Relaxed point defects in K2SrCu2Ge2Se6 (C2)

Each is one defect in a periodic cell, named by the atoms that it adds and removes. Nearby atoms may have rearranged, and its site needn't be the most stable one. Unless it was free, the lattice is the bulk crystal's, which may come from another functional.

One interstitial Ge atom (Cu8Ge9K8Se24Sr4, charge +2), loosely relaxed in r2SCAN+rVV10:
53
Lattice="-5.8333 -6.0211 8.637 -5.8333 6.0211 8.637 -8.0639 -6.0211 -8.5671" pbc="T T T"
Ge -8.167 -6.091 -7.375
K -9.389 -3.965 -4.165
Se -8.243 -6.114 -1.912
Se -11.723 -4.268 -1.913
Se -8.106 -2.099 -1.827
Se -11.61 -8.157 -1.57
Cu -7.064 -4.153 -1.309
Ge -10.455 -6.071 -1.096
Sr -3.46 -2.141 0.036
Sr -10.533 -2.194 0.081
Ge -10.548 -5.953 1.325
Ge -6.796 -0.249 1.344
Cu -6.971 -4.11 1.485
Cu -13.933 -3.95 1.53
Se -12.95 -10.047 2.04
Se -9.56 -8.055 1.956
Se -2.316 0.006 2.002
Se -12.774 -5.944 2.093
Se -9.249 -4.163 2.097
Se -5.73 -2.193 2.087
Se -12.833 -1.932 2.125
Se -9.072 -0.241 2.125
K -8.295 2.085 4.328
K -11.747 -8.103 4.42
K -4.689 -4.05 4.409
K -11.616 -3.924 4.423
K -8.052 -2.21 4.449
K -15.207 -2.107 4.415
Se -17.543 -6.249 6.593
Se -7.162 0.074 6.602
Se -10.46 -6.088 6.653
Se -10.616 1.823 6.744
Se -6.986 3.972 6.71
Se -13.904 -4.268 6.843
Se -7.031 -4.167 6.769
Se -10.405 -2.07 6.77
Cu -16.31 -4.317 6.998
Cu -9.334 -4.103 7.338
Cu -5.915 1.963 7.32
Ge -12.652 -6.272 7.525
Ge -9.376 -0.046 7.474
Sr -12.736 -2.036 8.736
Sr -6.16 -1.872 8.676
Cu -14.878 -4.954 8.888
Ge -16.779 -3.66 9.296
Ge -9.387 -0.055 9.936
Cu -9.346 -4.042 10.092
Se -11.639 -4.24 10.639
Se -8.324 -2.009 10.748
Se -11.627 -0.042 10.739
Se -8.157 1.835 10.679
K -10.66 -2.249 12.95
Ge -11.7 -0.089 16.028

One interstitial Ge atom (Cu8Ge9K8Se24Sr4, charge +4), loosely relaxed in r2SCAN+rVV10:
53
Lattice="-5.8333 -6.0211 8.637 -5.8333 6.0211 8.637 -8.0639 -6.0211 -8.5671" pbc="T T T"
K -9.121 -3.921 -4.289
Se -8.152 -1.916 -2.088
Se -11.59 -8.092 -1.973
Se -11.548 -4.141 -1.935
Cu -7.121 -3.897 -1.477
Se -8.151 -6.013 -1.197
Ge -10.667 -6.124 -1.138
Sr -10.42 -1.928 -0.02
Sr -3.444 -1.763 0.147
Cu -5.696 -4.166 0.53
Ge -8.003 -5.867 1.249
Ge -6.94 -0.243 1.237
Ge -13.712 -0.056 1.244
Ge -11.003 -6.118 1.266
Cu -13.961 -4.003 1.417
Se -12.484 -10.143 1.893
Se -9.371 -7.893 1.917
Se -6.034 -2.324 1.918
Se -9.578 -4.268 2.031
Se -12.73 -2.088 2.025
Se -13.132 -6.129 2.126
Se -9.139 -0.013 2.082
Se -2.004 0.079 2.081
Se -5.549 1.431 2.206
K -4.732 -4.006 4.301
K -8.151 -2.201 4.328
K -11.546 -8.135 4.409
K -15.051 -2.122 4.416
K -8.136 2.081 4.35
K -11.886 -4.027 4.456
Se -7.012 -0.048 6.543
Se -17.527 -6.097 6.557
Se -7.103 -4.355 6.585
Se -10.406 -2.004 6.611
Se -10.593 -5.967 6.663
Se -6.95 3.849 6.821
Se -14.13 -4.163 6.873
Se -10.547 1.923 6.969
Cu -9.347 -4.037 7.223
Cu -5.769 1.854 7.184
Cu -16.455 -4.134 7.286
Ge -9.248 -0.079 7.315
Ge -12.831 -6.075 7.436
Sr -5.982 -2.261 8.506
Sr -12.366 -2.658 8.763
Ge -9.062 -0.068 9.734
Cu -16.03 -4.089 9.887
Cu -9.211 -4.139 9.963
Se -8.277 -2.071 10.635
Se -11.551 -0.146 10.572
Se -8.186 1.9 10.601
K -10.568 -2.232 12.988
Ge -11.659 -0.164 16.01

One interstitial Ge atom (Cu8Ge9K8Se24Sr4, charge -2), loosely relaxed in r2SCAN+rVV10:
53
Lattice="-5.8333 -6.0211 8.637 -5.8333 6.0211 8.637 -8.0639 -6.0211 -8.5671" pbc="T T T"
K -9.504 -3.97 -4.04
Se -11.672 -7.991 -2.108
Se -8.22 -6.093 -1.947
Se -7.98 -2.021 -1.867
Se -11.726 -4.202 -1.808
Cu -7.02 -4.125 -1.325
Ge -10.49 -6.144 -1.187
Sr -10.43 -1.994 -0.052
Sr -3.404 -1.903 -0.02
Sr -13.817 -8.234 0.174
Ge -13.691 -0.301 1.067
Ge -10.393 -6.105 1.257
Cu -14.042 -4.414 1.321
Cu -6.929 -4.103 1.435
Se -12.896 -2.421 1.744
Ge -6.917 -0.082 1.834
Se -9.241 -4.118 1.901
Se -5.647 -2.2 1.942
Se -1.967 -0.01 1.966
Se -9.114 -7.954 2.057
Se -12.608 -6.101 2.105
Se -9.958 0.087 2.123
Se -12.949 -9.571 2.821
K -8.32 1.781 4.242
K -4.71 -4.047 4.284
K -11.617 -3.94 4.337
K -8.044 -2.133 4.269
K -15.036 -2.224 4.356
K -11.209 -7.89 4.618
Se -17.632 -6.18 6.423
Se -7.147 3.856 6.357
Se -10.389 -1.998 6.575
Se -7.108 -4.24 6.694
Se -7.078 -0.117 6.738
Se -10.524 1.857 6.813
Se -10.75 -5.843 6.881
Se -14.326 -4.252 7.181
Cu -6.001 1.934 7.175
Cu -9.362 -4 7.418
Cu -16.948 -4.106 7.546
Ge -9.335 -0.073 7.469
Ge -12.911 -6.118 7.937
Sr -12.65 -2.104 8.631
Cu -15.307 -3.902 9.392
Ge -17.651 -4.698 9.786
Ge -9.367 -0.1 9.907
Cu -8.888 -3.997 10.035
Se -11.214 -4.178 10.384
Se -8.205 1.859 10.523
Se -8.064 -1.893 10.722
Se -11.616 -0.085 10.675
K -10.578 -2.297 12.843
Ge -11.81 -0.275 15.855

One interstitial Ge atom (Cu8Ge9K8Se24Sr4, charge -4), loosely relaxed in r2SCAN+rVV10:
53
Lattice="-5.8333 -6.0211 8.637 -5.8333 6.0211 8.637 -8.0639 -6.0211 -8.5671" pbc="T T T"
K -9.202 -3.948 -4.409
Se -7.789 -6.033 -2.644
Se -11.754 -8.246 -2.36
Se -8.231 -1.822 -2.245
Se -11.397 -4.449 -1.863
Cu -7.312 -3.927 -1.526
Ge -10.039 -6.489 -1.185
Sr -13.597 -7.961 0
Sr -3.324 -1.956 -0.045
Sr -10.223 -2.386 0.074
Ge -8.203 -4.891 0.526
Cu -6.077 -3.671 0.589
Ge -13.833 -0.131 1.249
Ge -6.918 -0.07 1.217
Ge -10.761 -6.168 1.444
Cu -13.779 -4.132 1.641
Se -12.626 -10.244 1.901
Se -12.665 -2.074 1.96
Se -5.608 -1.856 2.043
Se -2.189 -0.063 1.995
Se -9.149 -0.18 2.06
Se -9.359 -8.128 2.226
Se -13.017 -6.176 2.572
Se -9.609 -4.233 2.567
K -4.813 -4.305 4.17
K -15.136 -2.195 4.266
K -8.198 1.915 4.443
K -11.573 -8.328 4.475
K -8.01 -2.166 4.472
K -11.894 -3.81 4.605
Se -10.603 -6.018 6.635
Se -17.447 -6.317 6.697
Se -7.032 -4.3 6.737
Se -6.784 3.773 6.657
Se -14.15 -4.137 6.828
Se -7.18 -0.029 6.831
Cu -16.506 -4.189 6.921
Se -10.389 -2.026 6.864
Se -10.561 1.893 7.096
Cu -9.338 -4.096 7.31
Cu -5.619 1.714 7.294
Ge -12.875 -6.066 7.394
Ge -9.368 -0.099 7.948
Sr -13.106 -1.876 8.536
Cu -9.361 -4.188 9.997
Cu -16.129 -4.175 10.317
Se -7.98 -2.331 10.304
Se -11.671 -4.054 10.439
Se -12.068 0.2 10.405
Ge -9.309 -0.216 10.496
Se -8.061 1.937 10.465
K -10.305 -2.388 12.911
Ge -11.631 -0.205 16.012

One interstitial Ge atom (Cu8Ge9K8Se24Sr4, charge +1, atomic moments summing to 0.6 μB), relaxed in r2SCAN+rVV10:
53
Lattice="-5.8333 -6.0211 8.637 -5.8333 6.0211 8.637 -8.0639 -6.0211 -8.5671" pbc="T T T"
Ge -8.151 -6.161 -7.297
K -9.436 -4.026 -4.139
Se -11.741 -7.829 -2.224
Se -8.25 -6.108 -1.885
Se -11.705 -4.13 -1.782
Se -8.077 -2.124 -1.835
Cu -7.013 -4.172 -1.313
Ge -10.515 -6.076 -1.162
Sr -3.462 -2.18 0.015
Sr -10.47 -2.09 0.1
Ge -11.037 -9.312 0.856
Ge -10.522 -6.01 1.309
Ge -6.825 -0.202 1.318
Cu -13.956 -4.106 1.523
Cu -6.95 -4.14 1.45
Se -9.25 -4.146 2.017
Se -5.764 -2.173 2.037
Se -2.324 -0.094 2.037
Se -12.739 -6.038 2.147
Se -12.842 -2.085 2.055
Se -9.087 -0.107 2.074
Se -9.384 -7.947 2.175
Se -12.891 -10.254 2.279
K -4.731 -4.099 4.333
K -11.608 -3.987 4.415
K -15.082 -2.19 4.399
K -8.074 -2.18 4.406
K -8.177 2.03 4.384
K -11.701 -8.175 4.46
Se -10.498 -6.114 6.665
Se -17.52 -6.039 6.738
Se -10.434 -2.104 6.737
Se -7.118 -0.015 6.682
Se -10.565 1.767 6.721
Se -6.959 3.989 6.694
Se -14.039 -4.306 6.848
Se -7.056 -4.188 6.768
Cu -16.655 -3.845 7.157
Cu -9.359 -4.136 7.31
Cu -5.948 1.943 7.32
Ge -12.713 -6.227 7.507
Ge -9.359 -0.117 7.469
Sr -12.782 -2.114 8.712
Sr -5.888 -2.024 8.657
Cu -15.215 -4.815 8.837
Ge -9.358 -0.131 9.91
Cu -9.29 -4.113 10.083
Se -8.227 -2.077 10.649
Se -11.584 -4.238 10.652
Se -11.614 -0.099 10.691
Se -8.178 1.782 10.658
K -10.517 -2.166 12.997
Ge -11.702 -0.075 16.1

One interstitial Ge atom (Cu8Ge9K8Se24Sr4, charge +3, atomic moments summing to 0.8 μB), loosely relaxed in r2SCAN+rVV10:
53
Lattice="-5.8333 -6.0211 8.637 -5.8333 6.0211 8.637 -8.0639 -6.0211 -8.5671" pbc="T T T"
K -9.111 -4.086 -4.215
Se -8.157 -1.909 -2.136
Se -11.521 -8.089 -2.013
Se -11.607 -4.158 -1.924
Cu -7.123 -3.86 -1.441
Se -8.204 -5.975 -1.268
Ge -10.659 -6.113 -1.117
Sr -10.453 -1.904 -0.091
Sr -3.432 -1.882 0.141
Cu -5.779 -4.266 0.586
Ge -6.976 -0.221 1.195
Ge -13.759 -0.064 1.227
Ge -10.962 -6.121 1.285
Ge -7.919 -5.549 1.277
Cu -13.894 -3.989 1.487
Se -12.544 -10.156 1.896
Se -6.108 -2.333 1.879
Se -9.366 -7.837 1.976
Se -9.784 -4.135 1.992
Se -12.693 -2.042 2.017
Se -9.187 0.029 2.005
Se -13.103 -6.147 2.132
Se -2.055 0.001 2.068
Se -5.607 1.477 2.145
K -4.72 -3.955 4.266
K -8.269 -2.171 4.301
K -8.167 2.079 4.334
K -11.549 -8.195 4.394
K -14.989 -2.137 4.405
K -11.869 -4.048 4.477
Se -17.552 -6.051 6.533
Se -7.037 -0.054 6.496
Se -7.116 -4.306 6.576
Se -10.56 -6.04 6.658
Se -10.439 -2.036 6.71
Se -14.084 -4.164 6.836
Se -6.964 3.885 6.75
Se -10.545 1.847 7.027
Cu -9.372 -4.079 7.232
Cu -5.836 1.867 7.186
Cu -16.404 -4.133 7.282
Ge -12.808 -6.086 7.401
Ge -9.213 -0.142 7.425
Sr -5.894 -2.217 8.453
Sr -12.549 -2.497 8.822
Ge -8.972 -0.188 9.847
Cu -16.076 -3.984 9.941
Cu -9.241 -4.184 9.974
Se -8.099 -2.223 10.626
Se -11.261 -0.191 10.612
Se -8.114 1.855 10.616
K -10.473 -2.259 12.967
Ge -11.689 -0.131 15.985

One interstitial Ge atom (Cu8Ge9K8Se24Sr4, charge -1, atomic moments summing to 0.6 μB), loosely relaxed in r2SCAN+rVV10:
53
Lattice="-5.8333 -6.0211 8.637 -5.8333 6.0211 8.637 -8.0639 -6.0211 -8.5671" pbc="T T T"
K -9.531 -3.978 -4.089
Se -11.667 -7.997 -2.037
Se -8.231 -6.076 -1.926
Se -8.015 -2.014 -1.94
Se -11.703 -4.167 -1.778
Cu -7.042 -4.101 -1.363
Ge -10.497 -6.124 -1.159
Sr -3.347 -2.013 0.011
Sr -10.456 -1.942 0.003
Sr -13.857 -8.247 0.223
Ge -13.77 -0.195 1.069
Ge -10.414 -6.121 1.273
Cu -13.999 -4.348 1.359
Cu -6.964 -4.124 1.442
Ge -6.853 -0.207 1.364
Se -12.941 -2.309 1.785
Se -9.27 -4.129 1.922
Se -9.16 -8.016 2.015
Se -5.712 -2.18 1.961
Se -2.079 -0.007 1.965
Se -12.628 -6.091 2.123
Se -9.104 -0.099 2.096
Se -12.883 -9.547 2.887
K -4.67 -4.024 4.309
K -11.644 -3.905 4.318
K -8.02 -2.183 4.347
K -8.255 1.853 4.32
K -15.064 -2.169 4.374
K -11.123 -7.839 4.605
Se -7.137 3.873 6.38
Se -17.642 -6.171 6.458
Se -7.048 -4.197 6.638
Se -10.431 -1.945 6.578
Se -7.074 -0.091 6.778
Se -10.546 1.884 6.801
Se -10.584 -5.812 6.865
Se -14.317 -4.232 7.156
Cu -5.975 1.957 7.202
Cu -9.284 -3.886 7.303
Ge -9.343 -0.034 7.467
Ge -12.841 -6.086 7.59
Cu -16.98 -4.125 7.582
Sr -12.671 -2.088 8.663
Cu -15.339 -4.051 9.428
Ge -17.669 -4.714 9.841
Ge -9.406 -0.108 9.9
Cu -9.225 -4.133 10.034
Se -11.52 -4.271 10.644
Se -8.259 -2.051 10.601
Se -8.182 1.788 10.594
Se -11.637 -0.076 10.709
K -10.575 -2.262 12.9
Ge -11.83 -0.243 15.866

One interstitial Ge atom (Cu8Ge9K8Se24Sr4, charge -3, atomic moments summing to 0.6 μB), loosely relaxed in r2SCAN+rVV10:
53
Lattice="-5.8333 -6.0211 8.637 -5.8333 6.0211 8.637 -8.0639 -6.0211 -8.5671" pbc="T T T"
K -9.216 -3.93 -4.403
Se -7.852 -6.106 -2.659
Se -8.141 -1.911 -2.197
Se -11.471 -8.138 -2.005
Se -11.527 -4.321 -1.984
Cu -7.227 -4.056 -1.527
Ge -10.018 -6.176 -1.195
Sr -10.304 -2.317 -0.024
Sr -3.307 -1.952 -0.037
Sr -13.684 -7.955 0.062
Ge -8.133 -4.893 0.561
Cu -5.95 -3.758 0.622
Ge -6.902 -0.108 1.213
Ge -13.861 -0.13 1.257
Ge -11.002 -6.319 1.368
Cu -13.775 -4.141 1.649
Se -12.63 -10.265 1.909
Se -12.678 -2.076 1.944
Se -9.153 -0.209 2.003
Se -2.199 -0.083 2.033
Se -9.428 -8.145 2.118
Se -5.614 -1.895 2.069
Se -9.783 -4.358 2.302
Se -13.111 -6.198 2.664
K -4.639 -4.12 4.27
K -15.132 -2.263 4.281
K -8.127 -2.284 4.357
K -8.172 1.911 4.365
K -11.528 -8.357 4.474
K -11.858 -3.833 4.593
Se -10.523 -6.018 6.62
Se -6.85 3.881 6.577
Se -17.456 -6.206 6.697
Se -6.962 -4.208 6.715
Se -14.071 -4.21 6.846
Se -10.385 -2.041 6.849
Se -7.202 -0.034 6.797
Se -10.56 1.865 7.115
Cu -5.751 1.812 7.23
Cu -16.401 -4.179 7.251
Cu -9.271 -4.084 7.303
Ge -12.784 -6.125 7.398
Ge -9.359 -0.136 7.937
Sr -13.03 -1.904 8.561
Cu -9.363 -4.23 10
Cu -16.14 -4.215 10.159
Se -8.047 -2.34 10.336
Se -8.054 1.936 10.448
Se -11.67 -4.098 10.459
Ge -9.328 -0.191 10.487
Se -12.108 0.191 10.569
K -10.381 -2.243 12.859
Ge -11.645 -0.153 16.012

One interstitial Se atom (Cu8Ge8K8Se25Sr4, charge +2), relaxed in r2SCAN+rVV10:
53
Lattice="-5.8333 -6.0211 8.637 -5.8333 6.0211 8.637 -8.0639 -6.0211 -8.5671" pbc="T T T"
Ge -8.052 -6.122 -7.297
K -9.178 -3.974 -4.205
Se -11.878 -7.718 -2.083
Se -8.225 -6.206 -1.951
Se -11.565 -4.054 -1.876
Se -7.818 -2.46 -1.62
Cu -6.764 -4.522 -1.278
Ge -10.49 -6.031 -1.163
Sr -3.375 -2.118 0.111
Sr -10.416 -2.008 0.083
Ge -6.925 -0.033 1.249
Ge -10.436 -6.091 1.278
Cu -6.934 -3.959 1.298
Cu -13.824 -4.096 1.522
Se -12.595 -10.227 1.954
Se -9.311 -8.072 1.965
Se -9.195 -4.197 1.979
Se -5.808 -1.991 1.994
Se -12.646 -6.063 2.132
Se -12.777 -2.058 2.083
Se -9.134 -0.082 2.128
Se -2.207 -0.02 2.109
K -4.674 -3.901 4.344
K -8.063 2.046 4.345
K -11.553 -8.253 4.381
K -11.511 -3.995 4.392
K -8.032 -2.181 4.388
K -15.115 -2.24 4.474
Se -14.246 -5.191 6.177
Se -10.395 -6.135 6.678
Se -10.347 -2.049 6.686
Se -6.97 -0.013 6.679
Se -10.381 1.789 6.739
Se -6.954 3.958 6.704
Se -17.577 -5.947 6.76
Se -7.068 -4.187 6.775
Cu -9.357 -4.099 7.32
Cu -5.801 1.97 7.272
Ge -12.595 -6.397 7.46
Cu -17.071 -3.742 7.45
Ge -9.197 -0.108 7.467
Se -14.794 -3.7 7.961
Sr -5.918 -2.044 8.735
Sr -12.524 -1.889 8.789
Cu -16.168 -4.221 9.876
Ge -9.256 -0.059 9.913
Cu -9.225 -4.099 10.075
Se -11.522 -4.182 10.604
Se -8.234 -2.044 10.724
Se -11.506 0.165 10.706
Se -8.039 1.806 10.679
K -10.529 -2.049 13
Ge -11.738 -0.092 16.11

One interstitial Se atom (Cu8Ge8K8Se25Sr4, charge -2), relaxed in r2SCAN+rVV10:
53
Lattice="-5.8333 -6.0211 8.637 -5.8333 6.0211 8.637 -8.0639 -6.0211 -8.5671" pbc="T T T"
Ge -8.212 -6.166 -7.247
K -9.41 -4.018 -4.18
Se -11.562 -7.843 -2.13
Se -8.186 -6.032 -2.029
Se -8.08 -2.02 -1.933
Se -11.641 -4.091 -1.827
Cu -7.032 -4.074 -1.319
Ge -10.397 -6.032 -0.998
Sr -13.691 -8.056 0.041
Sr -3.474 -2.173 0.015
Sr -10.55 -1.9 -0.028
Se -9.052 -3.965 1.374
Cu -6.719 -4.009 1.373
Ge -7.048 -0.057 1.351
Cu -13.787 -4.147 1.459
Ge -10.082 -6.204 1.618
Se -12.514 -6.054 2.031
Se -5.761 -1.944 2.047
Se -12.821 -2.075 2.077
Se -2.401 -0.133 2.076
Se -12.921 -10.28 2.177
Se -9.236 -0.252 2.304
Se -8.996 -6.471 3.74
K -8.14 -2.578 4.248
K -8.295 2.311 4.189
K -11.423 -4.14 4.337
K -4.612 -3.92 4.336
K -11.635 -8.18 4.354
K -15.03 -2.181 4.411
Se -7.06 -0.045 6.549
Se -14.003 -4.211 6.638
Se -10.396 -2.062 6.631
Se -10.543 1.809 6.718
Se -6.909 4.007 6.712
Se -10.611 -6.057 6.888
Se -17.505 -5.704 6.885
Se -7.073 -4.14 6.853
Cu -5.894 1.915 7.202
Cu -9.39 -4.09 7.355
Ge -9.283 -0.094 7.369
Ge -12.882 -6.073 7.534
Cu -16.255 -3.635 7.702
Sr -12.769 -2.025 8.588
Se -15.457 -2.661 9.804
Ge -9.27 -0.134 9.82
Cu -16.562 -4.683 10.116
Cu -9.365 -4.138 10.104
Se -8.17 -2.13 10.513
Se -11.673 -4.119 10.646
Se -8.041 1.754 10.572
Se -11.493 -0.015 10.669
K -10.452 -2.04 13.024
Ge -11.697 -0.028 16.156

One interstitial Se atom (Cu8Ge8K8Se25Sr4, charge -4), relaxed in r2SCAN+rVV10:
53
Lattice="-5.8333 -6.0211 8.637 -5.8333 6.0211 8.637 -8.0639 -6.0211 -8.5671" pbc="T T T"
Ge -8.18 -6.139 -7.273
K -9.504 -4.068 -4.249
Se -8.374 -6.102 -2.101
Se -11.739 -3.889 -2.015
Se -8.027 -2.193 -1.862
Cu -6.999 -4.294 -1.446
Ge -10.778 -6.153 -1.21
Sr -13.406 -8.155 0.043
Sr -3.56 -2.301 -0.004
Sr -10.456 -2.01 0.055
Se -10.439 -8.752 0.155
Ge -6.961 -0.039 1.197
Ge -10.035 -6.124 1.362
Cu -6.944 -3.967 1.431
Cu -13.842 -4.259 1.529
Se -2.407 -0.197 1.928
Se -12.874 -2.134 1.979
Se -5.79 -1.943 1.997
Se -12.483 -6.093 2.138
Se -9.148 0.089 2.14
Se -9.191 -3.825 2.157
Se -12.898 -10.363 2.264
Se -8.726 -7.627 3.14
K -4.962 -4.202 4.175
K -11.621 -8.272 4.33
K -15.082 -2.229 4.331
K -11.507 -4.049 4.359
K -7.979 -2.024 4.483
K -7.785 1.804 4.56
Se -3.941 -1.706 5.644
Se -13.993 -4.366 6.505
Se -17.596 -5.985 6.633
Se -10.508 1.671 6.611
Se -10.516 -6.204 6.686
Se -7.057 4.025 6.749
Se -7.094 -4.144 6.836
Cu -16.994 -3.697 6.794
Se -10.518 -2.143 6.786
Se -6.993 -0.085 6.895
Cu -9.416 -4.18 7.261
Cu -5.895 2.006 7.312
Ge -12.798 -6.156 7.376
Ge -9.315 -0.2 7.445
Sr -13.301 -2.061 8.674
Ge -9.335 -0.167 9.849
Cu -9.26 -4.143 10.013
Se -11.588 -4.102 10.414
Se -11.651 -0.031 10.429
Se -8.159 -2.116 10.533
Se -8.122 1.72 10.617
Cu -15.253 -3.593 10.696
K -10.744 -2.029 12.843
Ge -11.732 -0.064 16.118

One interstitial Se atom (Cu8Ge8K8Se25Sr4, charge +1, atomic moments summing to 0.8 μB), relaxed in r2SCAN+rVV10:
53
Lattice="-5.8333 -6.0211 8.637 -5.8333 6.0211 8.637 -8.0639 -6.0211 -8.5671" pbc="T T T"
Ge -8.045 -6.134 -7.309
K -9.182 -3.985 -4.21
Se -11.866 -7.737 -2.084
Se -8.215 -6.218 -1.976
Se -11.558 -4.055 -1.855
Se -7.857 -2.442 -1.653
Cu -6.806 -4.495 -1.281
Ge -10.472 -6.043 -1.174
Sr -3.403 -2.126 0.108
Sr -10.408 -1.992 0.08
Ge -6.925 -0.022 1.244
Ge -10.422 -6.096 1.27
Cu -6.94 -3.971 1.324
Cu -13.811 -4.094 1.526
Se -12.601 -10.226 1.941
Se -9.278 -8.054 2.007
Se -9.212 -4.186 1.98
Se -5.821 -1.983 1.99
Se -12.638 -6.072 2.121
Se -12.759 -2.054 2.095
Se -2.203 -0.035 2.093
Se -9.128 -0.08 2.151
K -4.677 -3.897 4.339
K -11.561 -8.257 4.385
K -11.503 -4 4.392
K -8.031 -2.188 4.389
K -8.058 2.037 4.363
K -15.111 -2.243 4.47
Se -14.212 -5.103 6.146
Se -10.425 -6.144 6.688
Se -17.57 -5.96 6.728
Se -10.339 -2.064 6.698
Se -6.972 -0.027 6.679
Se -10.402 1.771 6.745
Se -6.952 3.945 6.72
Se -7.065 -4.193 6.776
Cu -9.358 -4.123 7.323
Cu -5.797 1.955 7.271
Ge -12.645 -6.388 7.443
Cu -17.058 -3.761 7.467
Ge -9.2 -0.109 7.466
Se -14.786 -3.669 7.991
Sr -5.916 -2.05 8.72
Sr -12.53 -1.858 8.786
Cu -16.147 -4.194 9.918
Ge -9.255 -0.058 9.917
Cu -9.226 -4.107 10.089
Se -11.537 -4.152 10.592
Se -8.231 -2.046 10.723
Se -11.502 0.15 10.712
Se -8.037 1.816 10.666
K -10.533 -2.07 12.995
Ge -11.726 -0.098 16.096

One interstitial Se atom (Cu8Ge8K8Se25Sr4, charge -1, atomic moments summing to 0.7 μB), loosely relaxed in r2SCAN+rVV10:
53
Lattice="-5.8333 -6.0211 8.637 -5.8333 6.0211 8.637 -8.0639 -6.0211 -8.5671" pbc="T T T"
Ge -8.226 -6.19 -7.286
K -9.386 -4.001 -4.184
Se -11.529 -7.842 -2.063
Se -8.137 -5.987 -1.91
Se -8.009 -2.03 -1.938
Se -11.629 -4.108 -1.813
Cu -6.917 -4.037 -1.344
Ge -10.36 -5.996 -1.038
Sr -10.47 -1.899 -0.063
Sr -3.495 -2.164 -0.016
Sr -13.612 -8.122 0.186
Se -10.018 -8.714 0.813
Ge -6.967 -0.06 1.27
Ge -10.245 -5.963 1.468
Cu -13.832 -4.139 1.529
Cu -6.93 -3.988 1.512
Se -9.265 -3.8 1.873
Se -12.81 -2.079 1.99
Se -5.781 -1.976 2.011
Se -2.414 -0.107 2.028
Se -12.911 -10.377 2.24
Se -12.559 -6.01 2.168
Se -9.16 -0.254 2.209
Se -8.755 -7.059 2.978
K -11.513 -8.198 4.314
K -4.632 -3.867 4.34
K -8.165 2.012 4.302
K -11.497 -3.931 4.397
K -14.985 -2.097 4.411
K -8.055 -2.216 4.484
Se -10.528 -6.054 6.726
Se -17.559 -5.879 6.718
Se -13.98 -4.188 6.654
Se -7.008 -0.069 6.747
Se -10.471 1.785 6.667
Se -6.951 3.984 6.667
Se -10.475 -2.056 6.835
Se -7.039 -4.122 6.85
Cu -9.358 -4.079 7.319
Cu -5.882 1.951 7.28
Ge -12.793 -6.055 7.448
Cu -16.355 -3.915 7.432
Ge -9.28 -0.108 7.468
Sr -12.955 -2.003 8.854
Ge -9.268 -0.05 9.898
Cu -16.558 -4.756 10.123
Cu -9.313 -4.065 10.085
Se -11.628 -4.145 10.647
Se -8.162 -2.055 10.586
Se -8.064 1.847 10.63
Se -11.512 0.058 10.691
K -10.492 -2.067 12.974
Ge -11.73 -0.063 16.111

One interstitial Se atom (Cu8Ge8K8Se25Sr4, charge -3, atomic moments summing to 0.7 μB), loosely relaxed in r2SCAN+rVV10:
53
Lattice="-5.8333 -6.0211 8.637 -5.8333 6.0211 8.637 -8.0639 -6.0211 -8.5671" pbc="T T T"
Ge -8.226 -6.175 -7.249
K -9.404 -4.002 -4.206
Se -11.556 -7.889 -2.213
Se -8.192 -6.016 -2.076
Se -11.685 -4.05 -1.989
Se -8.072 -2.02 -1.954
Cu -7.058 -4.08 -1.282
Ge -10.439 -6.011 -0.993
Sr -10.569 -1.977 -0.073
Sr -3.496 -2.176 0.009
Sr -13.554 -8.022 0.068
Cu -6.659 -3.943 1.401
Ge -7.072 -0.058 1.36
Cu -13.799 -4.174 1.483
Se -8.988 -3.859 1.458
Ge -9.92 -6.185 1.719
Se -12.83 -2.089 2.05
Se -12.47 -6.024 2.068
Se -5.714 -1.883 2.095
Se -2.417 -0.135 2.07
Se -12.924 -10.308 2.184
Se -9.254 -0.319 2.314
Se -8.883 -6.484 3.888
K -8.311 2.282 4.17
K -11.603 -8.164 4.325
K -11.372 -4.119 4.326
K -4.642 -3.977 4.339
K -8.084 -2.549 4.314
K -15.016 -2.174 4.4
Se -13.999 -4.216 6.61
Se -7.054 -0.045 6.567
Se -10.428 -2.069 6.667
Se -10.559 1.801 6.719
Se -6.951 4.026 6.712
Se -10.626 -6.057 6.879
Se -17.519 -5.734 6.893
Se -7.061 -4.1 6.928
Cu -5.9 1.942 7.17
Cu -9.392 -4.098 7.357
Ge -9.287 -0.1 7.366
Ge -12.895 -6.073 7.537
Cu -16.257 -3.664 7.672
Sr -12.89 -1.994 8.583
Se -15.527 -2.751 9.819
Ge -9.27 -0.14 9.809
Cu -16.585 -4.791 10.09
Cu -9.387 -4.134 10.106
Se -8.162 -2.135 10.485
Se -11.704 -4.09 10.61
Se -11.503 -0.01 10.622
Se -8.057 1.757 10.571
K -10.524 -2 12.979
Ge -11.715 -0.029 16.161
